Relaxed point defects in W2TeSe3 (R3m)

Each is one defect in a periodic cell, named by the atoms that it adds and removes. Nearby atoms may have rearranged, and its site needn't be the most stable one. Unless it was free, the lattice is the bulk crystal's, which may come from another functional.

W in place of one Te atom (Se24Te7W17, charge -4), relaxed in r2SCAN+rVV10:
48
Lattice="-6.7178 -3.8785 6.774 0 7.7571 6.774 -6.7178 3.8785 -6.774" pbc="T T T"
W -8.312 2.948 -3.393
W -5.068 3.017 -3.429
W -6.541 5.761 -3.437
Se -8.318 4.911 -1.79
Se -6.66 1.994 -1.736
Se -5.008 4.838 -1.656
Te -3.336 1.925 -1.622
Te -6.708 7.791 -1.627
Te -10.02 1.982 -1.517
Se -11.744 0.943 1.546
Se -4.993 0.928 1.692
Se -8.33 1.071 1.679
Se -3.456 3.827 1.683
Se -9.931 3.895 1.676
Se -5.152 6.712 1.701
Se -8.393 6.883 1.702
Se -6.696 9.726 1.704
Se -1.656 1.025 1.761
W -7.348 3.512 2.209
W -10.221 1.874 3.321
W -5.122 4.756 3.302
W -1.768 4.883 3.336
W -3.39 7.669 3.331
W -8.309 -0.924 3.359
W -5.021 -0.948 3.419
W -3.432 1.901 3.398
W -11.655 4.89 3.352
W -10.049 7.783 3.415
W -6.771 7.813 3.382
W -6.485 1.704 3.525
W -8.449 5.179 3.509
Se -6.714 -1.962 5.026
Se -8.442 0.981 5
Se -10.053 3.857 5.009
Se -3.398 3.874 4.998
Se -5.082 6.736 4.96
Se -11.771 6.799 5.009
Se -1.696 6.784 4.99
Se -4.861 0.883 5.246
Te -6.774 3.835 5.226
Se -8.357 7.007 5.214
Te -6.703 0.03 8.288
Te -10.051 5.824 8.298
Te -3.327 5.851 8.319
Se -8.412 2.911 8.451
Se -5.006 2.952 8.498
Se -6.669 5.828 8.489
W -6.735 3.879 10.122
